Relaxed structures from a DFT study of self-trapped holes (a peroxide at charge +2) in amorphous In-Ga-Zn oxide (In:Ga:Zn = 4:2:3)

They can include metastable forms and reference structures, such as a clean host or a free molecule. Learned potentials proposed many of the starting structures, and made any amorphous part.

A periodic cell (Ga16In32O96Zn24, charge +2), relaxed in r2SCAN:
168
Lattice="12.9054 0 0 0 12.9054 0 0 0 12.9054" pbc="T T T"
Zn 9.165 3.796 0.029
O 11.163 8.958 0.048
O 2.142 12.319 0
O 9.427 1.783 0.148
O 11.206 4.025 0.104
Ga 11.409 5.875 0.111
O 8.572 10.448 0.345
O 0.247 6.592 0.442
O 2.559 4.307 0.624
In 8.992 8.284 0.708
In 6.381 10.457 0.737
In 0.254 8.765 0.825
O 6.666 1.053 0.866
O 5.13 6.253 0.907
In 11.286 1.408 0.97
O 0.497 1.289 1.113
O 9.96 6.47 1.092
O 6.928 8.377 1.073
Zn 6.272 2.962 1.16
O 3.432 1.842 1.332
O 2.3 9.05 1.317
In 10.527 10.7 1.288
Ga 3.14 0.019 1.401
O 4.607 11.817 1.415
Zn 8.393 0.599 1.506
Zn 1.647 2.901 1.542
O 7.959 3.917 1.543
Zn 3.897 5.035 1.913
O 10.137 12.641 1.94
O 12.552 10.453 2.001
Zn 0.839 6.139 2.538
In 6.28 6.989 2.478
O 5.23 3.777 2.624
O 9.638 9.176 2.586
O 7.009 11.255 2.615
O 12.026 5.405 2.718
O 2.713 6.234 2.89
O 11.501 1.847 3.094
Ga 8.465 3.323 3.144
Zn 2.511 8.36 3.051
Ga 5.418 12.03 3.091
O 2.446 0.014 3.165
Zn 4.219 2.124 3.183
In 10.133 6.268 3.199
In 0.604 1.014 3.442
O 8.575 1.448 3.371
O 1.133 3.135 3.395
O 8.093 6.522 3.422
O 0.515 7.986 3.395
O 5.507 0.777 3.847
In 8.104 9.885 3.778
Ga 12.855 10.518 3.802
In 11.961 3.731 3.908
In 10.252 0.238 4.013
O 9.846 4.202 4.016
O 6.32 8.638 3.957
O 4.303 10.995 4.133
O 12.273 12.273 4.145
O 5.436 6.01 4.372
O 7.274 3.395 4.621
Zn 7.084 1.378 4.683
Ga 5.487 4.138 4.688
Zn 3.481 6.356 4.743
O 3.882 3.15 4.807
O 3.216 8.315 4.847
Ga 2.897 12.031 4.758
O 11.793 9.533 4.945
O 9.067 11.512 4.876
Ga 12.479 7.809 4.975
O 11.023 6.696 5.125
O 1.424 10.821 5.056
In 7.239 7.112 5.238
In 4.984 9.42 5.354
O 1.175 1.207 5.506
In 1.925 3.407 5.516
O 8.507 8.827 5.721
O 12.772 3.925 5.792
Zn 8.862 4.011 5.766
O 10.806 0.651 6.004
O 2.481 5.438 6.068
In 10.163 10.121 6.165
In 12.683 12.584 6.26
O 3.484 12.678 6.349
O 8.335 5.735 6.434
O 6.367 10.83 6.373
Zn 7.843 12.078 6.445
In 2.102 9.325 6.484
O 7.917 1.143 6.624
O 5.808 4.119 6.629
O 0.617 7.777 6.594
In 10.021 6.749 7.001
O 6.258 7.668 7.036
O 9.993 3.164 7.057
O 3.953 9.83 7.113
Zn 2.362 1.04 7.291
Ga 9.746 1.371 7.278
Ga 1.656 6.321 7.428
O 11.632 11.076 7.367
Zn 4.733 11.61 7.351
Zn 6.919 2.619 7.513
In 11.904 3.832 7.634
O 10.527 8.556 7.604
O 2.536 3.014 7.659
In 7.33 9.408 7.653
O 8.795 10.967 7.803
Zn 4.332 3.667 7.868
In 6.683 5.697 7.938
O 0.708 0.048 8.039
O 0.586 5.189 8.428
In 12.27 9.24 8.382
O 10.872 5.535 8.534
O 1.33 9.923 8.457
O 2.745 7.158 8.663
O 5.476 2.207 8.795
O 7.78 3.931 8.775
O 10.301 0.63 8.929
Zn 10.344 11.517 8.883
O 8.163 6.767 9.118
O 5.43 11.986 9.094
O 2.98 0.64 9.169
O 12.603 2.66 9.223
O 5.196 4.94 9.19
Zn 12.379 0.747 9.406
In 1.963 11.773 9.377
Ga 4.739 0.699 9.576
In 1.638 3.354 9.588
Ga 12.31 6.01 9.775
O 12.867 7.754 9.819
O 6.95 9.509 9.785
In 9.246 5.091 9.957
Zn 3.913 6.12 9.953
O 11.107 10.029 10.025
In 1.994 8.567 10.099
In 6.512 3.363 10.386
Ga 7.355 7.767 10.447
O 10.223 3.321 10.483
O 3.2 10.392 10.453
Zn 5.23 10.601 10.492
O 2.986 4.457 10.733
O 0.416 12.413 10.708
O 7.515 1.489 10.822
In 9.59 1.364 10.932
O 0.181 4.725 10.994
O 5.899 6.948 11.147
Zn 10.842 8.325 11.077
O 10.908 6.322 11.169
In 8.395 10.553 11.182
Ga 11.868 3.337 11.328
Zn 12.355 10.796 11.349
O 9.883 12.128 11.261
O 4.769 1.093 11.4
O 8.802 8.415 11.425
O 1.775 2.148 11.452
O 2.988 7.221 11.485
O 7.967 4.713 11.623
O 11.949 1.528 11.75
O 0.932 9.611 11.836
O 6.612 11.629 11.759
Ga 6.43 0.567 12.029
Ga 0.888 0.693 12.144
In 1.778 5.628 12.139
In 3.617 2.804 12.182
O 5.541 3.644 12.294
O 10.926 11.859 12.273
Zn 6.337 5.481 12.417
O 4.832 9.642 12.428
Zn 4.679 7.732 12.521
In 2.839 10.35 12.639

A periodic cell (Ga16In32O96Zn24, charge +2), relaxed in HSE06:
168
Lattice="12.9054 0 0 0 12.9054 0 0 0 12.9054" pbc="T T T"
Zn 9.168 3.789 0.032
O 11.159 8.984 0.043
O 2.154 12.315 0.002
O 9.47 1.78 0.14
O 11.192 4.067 0.094
Ga 11.398 5.91 0.093
O 0.238 6.605 0.436
O 8.553 10.462 0.354
O 2.553 4.31 0.613
In 8.985 8.307 0.726
In 0.24 8.784 0.814
In 6.364 10.455 0.753
O 6.687 1.067 0.855
O 5.156 6.266 0.929
In 11.31 1.382 0.972
O 0.507 1.285 1.106
O 9.98 6.515 1.11
O 6.934 8.391 1.103
Zn 6.271 2.973 1.159
O 3.433 1.843 1.33
O 2.27 9.07 1.31
In 10.516 10.71 1.281
Ga 3.14 0.022 1.405
O 4.619 11.846 1.424
Zn 8.417 0.634 1.497
Zn 1.661 2.895 1.553
O 7.974 3.897 1.554
Zn 3.901 5.048 1.903
O 10.16 12.646 1.938
O 12.529 10.449 2.006
Zn 0.823 6.15 2.526
In 6.301 6.995 2.496
O 5.226 3.778 2.627
O 9.625 9.218 2.577
O 6.988 11.23 2.63
O 12.025 5.381 2.739
O 2.707 6.233 2.885
Zn 2.49 8.347 3.039
O 11.521 1.839 3.092
Ga 5.422 12.046 3.094
O 2.439 0.018 3.167
Zn 4.23 2.13 3.195
Ga 8.473 3.315 3.156
In 10.138 6.235 3.202
O 8.593 1.445 3.378
O 1.141 3.118 3.407
O 8.109 6.536 3.439
O 0.502 7.976 3.389
In 0.611 1.015 3.462
In 8.103 9.887 3.782
Ga 12.844 10.523 3.801
O 5.52 0.783 3.854
In 11.974 3.715 3.913
In 10.262 0.232 4.01
O 9.857 4.187 4.018
O 6.328 8.63 3.978
O 4.305 11.008 4.124
O 12.281 12.279 4.162
O 5.451 6.008 4.38
O 7.281 3.395 4.623
Zn 7.099 1.385 4.686
Ga 5.493 4.143 4.697
Zn 3.479 6.359 4.736
Ga 2.888 12.017 4.75
O 3.883 3.167 4.814
O 3.227 8.319 4.83
O 11.788 9.53 4.934
O 9.079 11.509 4.871
Ga 12.476 7.812 4.968
O 1.436 10.79 5.021
O 11.024 6.698 5.119
In 7.251 7.119 5.254
In 4.976 9.438 5.324
O 1.157 1.211 5.521
In 1.93 3.41 5.53
O 8.5 8.843 5.713
O 12.775 3.908 5.793
Zn 8.873 4.023 5.767
O 10.793 0.658 5.998
O 2.478 5.437 6.067
In 10.164 10.104 6.154
In 12.657 12.608 6.272
O 3.464 12.658 6.341
O 8.354 5.746 6.445
O 6.361 10.824 6.376
Zn 7.857 12.058 6.443
In 2.103 9.322 6.462
O 7.919 1.133 6.633
O 5.825 4.112 6.637
O 0.638 7.776 6.567
In 10.048 6.735 6.996
O 10.003 3.162 7.058
O 6.303 7.646 7.066
O 3.952 9.81 7.081
Zn 2.35 1.023 7.295
Ga 9.745 1.375 7.281
O 11.624 11.071 7.343
Zn 4.719 11.594 7.349
Ga 1.652 6.324 7.422
Zn 6.91 2.602 7.53
In 11.908 3.834 7.629
O 10.56 8.539 7.572
In 7.316 9.411 7.648
O 2.543 3.008 7.671
O 8.796 10.939 7.792
Zn 4.345 3.663 7.877
O 0.692 0.028 8.043
In 6.7 5.684 7.951
O 0.577 5.197 8.419
In 12.272 9.252 8.378
O 1.329 9.917 8.441
O 10.869 5.525 8.534
O 2.736 7.154 8.662
O 5.474 2.199 8.816
O 7.778 3.917 8.786
O 10.3 0.629 8.928
Zn 10.338 11.512 8.859
O 5.415 11.979 9.097
O 2.982 0.59 9.154
O 12.616 2.667 9.197
O 5.208 4.943 9.195
O 8.165 6.738 9.155
Zn 12.39 0.763 9.416
In 1.942 11.755 9.38
Ga 4.728 0.688 9.582
In 1.627 3.369 9.583
Ga 12.305 6.017 9.767
O 12.876 7.753 9.786
O 6.962 9.508 9.783
Zn 3.895 6.109 9.939
In 9.244 5.069 9.957
O 11.116 10.034 10.005
In 1.985 8.557 10.09
In 6.518 3.349 10.393
Ga 7.363 7.771 10.45
O 10.228 3.309 10.484
O 3.18 10.374 10.452
Zn 5.215 10.601 10.498
O 2.965 4.461 10.728
O 0.422 12.419 10.718
O 7.522 1.485 10.836
In 9.59 1.358 10.929
O 0.17 4.733 10.991
Zn 10.815 8.346 11.078
O 10.908 6.343 11.159
O 5.912 6.965 11.166
In 8.36 10.559 11.206
Zn 12.342 10.806 11.342
O 9.853 12.117 11.266
O 4.772 1.105 11.396
O 1.801 2.14 11.429
Ga 11.856 3.353 11.351
O 8.788 8.436 11.444
O 2.97 7.215 11.484
O 7.968 4.691 11.618
O 11.972 1.547 11.756
O 0.919 9.611 11.826
O 6.591 11.626 11.773
Ga 6.423 0.566 12.033
Ga 0.91 0.701 12.142
In 1.767 5.627 12.136
In 3.615 2.812 12.179
O 10.886 11.858 12.245
O 5.533 3.648 12.282
Zn 6.334 5.484 12.405
Zn 4.671 7.731 12.52
O 4.808 9.649 12.455
In 2.814 10.344 12.628

A periodic cell (Ga16In32O96Zn24, charge +1, net moment 1 μB), relaxed in r2SCAN:
168
Lattice="12.9054 0 0 0 12.9054 0 0 0 12.9054" pbc="T T T"
O 9.449 1.638 0.113
O 11.175 4.014 0.096
Ga 11.38 5.851 0.106
O 11.17 8.945 0.076
O 11.859 11.928 0.055
O 8.62 10.467 0.345
O 0.232 6.554 0.443
O 2.548 4.286 0.62
In 8.997 8.295 0.703
In 6.383 10.439 0.748
In 0.272 8.717 0.809
O 6.628 1.032 0.877
In 11.304 1.141 0.93
O 5.142 6.233 0.921
O 0.532 1.276 1.117
Zn 6.246 2.943 1.144
O 9.96 6.483 1.105
O 6.942 8.375 1.089
O 3.434 1.817 1.334
O 2.308 9 1.332
In 10.573 10.65 1.348
O 4.595 11.791 1.422
Ga 3.127 12.902 1.394
Zn 8.353 0.558 1.506
Zn 1.624 2.88 1.523
O 7.964 3.853 1.487
Zn 3.888 5.018 1.903
O 10.028 12.545 1.997
O 12.588 10.336 2.085
In 6.287 6.983 2.486
O 5.223 3.767 2.617
Zn 0.83 6.105 2.564
O 9.636 9.132 2.62
O 7.002 11.236 2.63
O 12.018 5.384 2.734
O 2.706 6.202 2.9
O 11.496 1.772 3.046
Ga 8.456 3.299 3.105
Zn 2.497 8.329 3.073
Ga 5.408 12.014 3.093
Zn 4.214 2.11 3.174
In 10.135 6.267 3.205
O 2.433 12.873 3.158
In 0.598 0.978 3.427
O 8.557 1.435 3.367
O 1.123 3.11 3.384
O 8.085 6.479 3.434
O 0.516 7.936 3.452
O 5.497 0.762 3.846
In 8.116 9.884 3.805
In 11.939 3.668 3.864
Ga 12.877 10.473 3.877
In 10.233 0.215 4.011
O 9.838 4.18 3.969
O 6.331 8.63 3.966
O 4.295 10.97 4.13
O 12.271 12.227 4.158
O 5.43 6.001 4.371
O 7.265 3.396 4.589
Zn 7.074 1.375 4.676
Ga 5.48 4.128 4.675
O 3.875 3.137 4.796
Zn 3.476 6.327 4.753
Ga 2.895 12.012 4.761
O 3.225 8.287 4.861
O 9.077 11.492 4.909
Ga 12.47 7.768 5.024
O 11.808 9.506 5.029
O 1.446 10.788 5.09
O 10.996 6.677 5.157
In 7.237 7.105 5.245
In 4.982 9.408 5.355
O 1.176 1.18 5.485
In 1.909 3.381 5.5
Zn 8.845 4.041 5.709
O 8.515 8.8 5.747
O 12.757 3.898 5.754
O 10.826 0.708 5.948
O 2.489 5.401 6.079
In 10.159 10.107 6.233
In 12.65 12.581 6.271
O 3.516 12.686 6.326
O 8.323 5.735 6.442
O 6.365 10.825 6.357
In 2.109 9.28 6.508
Zn 7.849 12.072 6.468
O 7.917 1.144 6.599
O 5.803 4.106 6.617
O 0.639 7.729 6.606
O 9.983 3.218 6.996
In 10 6.745 7.043
O 6.242 7.654 7.038
O 3.958 9.828 7.116
Ga 9.757 1.425 7.217
Zn 2.369 1.019 7.272
Zn 4.74 11.61 7.345
Ga 1.663 6.288 7.443
O 11.587 11.108 7.449
Zn 6.918 2.609 7.508
O 2.525 2.989 7.647
In 11.906 3.822 7.607
O 10.548 8.538 7.659
In 7.298 9.402 7.662
Zn 4.319 3.644 7.845
O 8.779 10.932 7.8
In 6.675 5.681 7.939
O 0.736 0.03 8.009
O 0.585 5.154 8.424
In 12.266 9.269 8.46
O 1.341 9.899 8.457
O 10.865 5.502 8.552
O 2.777 7.134 8.651
O 10.368 0.749 8.819
O 5.466 2.192 8.776
O 7.769 3.916 8.769
Zn 10.266 11.571 8.976
O 2.995 0.611 9.145
O 8.159 6.742 9.128
O 5.45 11.975 9.086
O 12.589 2.642 9.193
O 5.185 4.912 9.182
Zn 12.367 0.722 9.362
In 1.975 11.749 9.364
Ga 4.747 0.683 9.57
In 1.616 3.3 9.586
Ga 12.306 5.979 9.778
O 0.023 7.693 9.788
O 6.897 9.473 9.784
In 9.238 5.045 9.964
Zn 3.904 6.079 9.961
In 2.013 8.532 10.099
O 11.209 9.981 10.142
In 6.484 3.362 10.384
O 3.216 10.365 10.449
O 10.163 3.254 10.539
Ga 7.344 7.75 10.452
Zn 5.221 10.578 10.484
O 2.959 4.419 10.722
O 0.422 12.386 10.651
O 7.444 1.51 10.847
O 9.637 12.074 10.779
In 9.521 1.239 10.857
O 0.145 4.674 10.994
Zn 10.814 8.315 11.101
O 10.899 6.324 11.169
O 5.9 6.908 11.156
In 8.348 10.583 11.172
O 4.73 1.064 11.397
O 1.759 2.091 11.445
Ga 11.825 3.28 11.351
O 8.773 8.424 11.43
Zn 12.392 10.809 11.44
O 2.987 7.167 11.486
O 7.95 4.671 11.62
O 11.957 1.472 11.732
O 0.978 9.55 11.838
O 6.538 11.603 11.801
Ga 6.389 0.548 12.04
Ga 0.852 0.624 12.142
In 1.746 5.586 12.125
In 3.589 2.768 12.177
O 5.502 3.634 12.293
Zn 6.35 5.451 12.437
Zn 4.667 7.688 12.522
O 4.825 9.589 12.459
In 2.854 10.313 12.651
Zn 9.172 3.651 12.876
O 2.152 12.279 12.89

A periodic cell (Ga16In32O96Zn24, charge +1, net moment 1 μB), relaxed in HSE06:
168
Lattice="12.9054 0 0 0 12.9054 0 0 0 12.9054" pbc="T T T"
O 11.854 11.931 0.04
O 9.487 1.636 0.097
O 11.162 4.042 0.087
Ga 11.372 5.876 0.095
O 11.165 8.969 0.079
O 0.225 6.564 0.439
O 8.614 10.485 0.35
O 2.544 4.288 0.611
In 8.995 8.318 0.717
In 0.256 8.734 0.816
In 6.369 10.435 0.758
O 6.651 1.038 0.866
In 11.328 1.173 0.94
O 5.167 6.245 0.944
O 0.54 1.274 1.12
Zn 6.247 2.946 1.144
O 9.978 6.521 1.119
O 6.952 8.389 1.114
O 3.434 1.816 1.335
O 2.278 9.021 1.334
Ga 3.118 -0.001 1.398
In 10.561 10.655 1.363
O 4.599 11.819 1.428
Zn 8.384 0.588 1.49
Zn 1.642 2.874 1.542
O 7.977 3.83 1.499
Zn 3.896 5.028 1.897
O 10.064 12.565 1.988
O 12.564 10.345 2.089
In 6.308 6.991 2.501
O 5.222 3.761 2.621
Zn 0.816 6.11 2.553
O 9.618 9.168 2.614
O 6.981 11.208 2.639
O 12.014 5.356 2.744
O 2.702 6.197 2.898
O 11.513 1.776 3.054
Ga 8.462 3.291 3.118
Zn 2.478 8.312 3.066
Ga 5.41 12.027 3.089
Zn 4.225 2.112 3.189
In 10.138 6.234 3.205
O 2.426 12.883 3.165
O 8.573 1.431 3.37
O 1.129 3.1 3.401
O 8.099 6.492 3.45
O 0.504 7.916 3.443
In 0.604 0.984 3.452
In 8.108 9.884 3.81
O 5.51 0.763 3.852
In 11.952 3.661 3.882
Ga 12.865 10.481 3.873
In 10.242 0.21 4.005
O 9.846 4.167 3.974
O 6.334 8.619 3.985
O 4.299 10.98 4.117
O 12.279 12.236 4.179
O 5.446 5.997 4.378
O 7.271 3.394 4.593
Zn 7.089 1.378 4.678
Ga 5.486 4.131 4.683
Zn 3.476 6.327 4.749
O 3.876 3.153 4.805
O 3.234 8.287 4.849
Ga 2.888 11.993 4.75
O 9.084 11.489 4.899
Ga 12.469 7.772 5.014
O 11.803 9.504 5.016
O 11 6.676 5.146
O 1.457 10.755 5.054
In 7.248 7.109 5.259
In 4.971 9.423 5.327
O 1.15 1.196 5.505
In 1.914 3.385 5.516
Zn 8.854 4.05 5.714
O 8.505 8.815 5.732
O 12.761 3.893 5.764
O 10.807 0.71 5.94
O 2.487 5.4 6.083
In 10.157 10.091 6.22
In 12.62 12.603 6.284
O 3.495 12.668 6.313
O 6.356 10.815 6.359
O 8.342 5.746 6.454
In 2.108 9.277 6.49
Zn 7.86 12.051 6.461
O 7.918 1.134 6.609
O 5.82 4.1 6.625
O 0.658 7.727 6.578
O 9.995 3.215 6.996
In 10.032 6.728 7.034
O 6.283 7.631 7.065
O 3.953 9.811 7.087
Ga 9.754 1.428 7.217
Zn 2.355 1.004 7.271
Zn 4.725 11.597 7.34
Ga 1.656 6.291 7.437
O 11.573 11.101 7.428
Zn 6.908 2.591 7.525
In 11.91 3.823 7.609
O 10.578 8.519 7.622
O 2.532 2.984 7.662
In 7.282 9.402 7.657
O 8.776 10.9 7.782
Zn 4.331 3.642 7.854
O 0.721 0.009 8.008
In 6.693 5.669 7.953
O 0.574 5.163 8.419
O 1.336 9.892 8.445
In 12.26 9.282 8.454
O 10.861 5.494 8.554
O 2.763 7.13 8.654
O 10.37 0.75 8.815
O 5.462 2.185 8.796
O 7.768 3.901 8.778
Zn 10.242 11.565 8.961
O 2.997 0.563 9.126
O 5.434 11.969 9.087
O 12.604 2.648 9.175
O 5.198 4.916 9.189
O 8.158 6.713 9.165
Zn 12.375 0.733 9.364
In 1.958 11.732 9.363
Ga 4.735 0.674 9.575
In 1.611 3.313 9.583
Ga 12.3 5.988 9.776
O 0.023 7.698 9.759
O 6.902 9.47 9.779
Zn 3.885 6.068 9.948
In 9.235 5.025 9.963
In 2.002 8.523 10.094
O 11.206 9.986 10.123
In 6.486 3.353 10.389
O 3.196 10.348 10.45
O 10.167 3.241 10.534
Ga 7.35 7.756 10.457
Zn 5.209 10.575 10.483
O 2.941 4.422 10.72
O 0.431 12.392 10.655
In 9.508 1.233 10.845
O 9.587 12.077 10.751
O 7.442 1.509 10.86
O 0.136 4.683 10.994
Zn 10.791 8.335 11.109
O 10.901 6.34 11.165
O 5.913 6.925 11.178
In 8.325 10.593 11.19
O 4.729 1.072 11.394
O 1.789 2.084 11.423
Ga 11.817 3.292 11.363
O 8.76 8.446 11.446
Zn 12.41 10.795 11.408
O 2.971 7.159 11.486
O 7.95 4.653 11.613
O 11.989 1.494 11.748
O 0.973 9.537 11.839
O 6.521 11.596 11.815
Ga 6.378 0.544 12.042
Ga 0.872 0.639 12.136
In 1.737 5.585 12.127
In 3.588 2.775 12.177
O 5.495 3.636 12.285
Zn 6.346 5.454 12.426
Zn 4.66 7.686 12.523
O 4.802 9.594 12.489
In 2.832 10.306 12.647
Zn 9.169 3.647 12.875
O 2.149 12.273 12.898
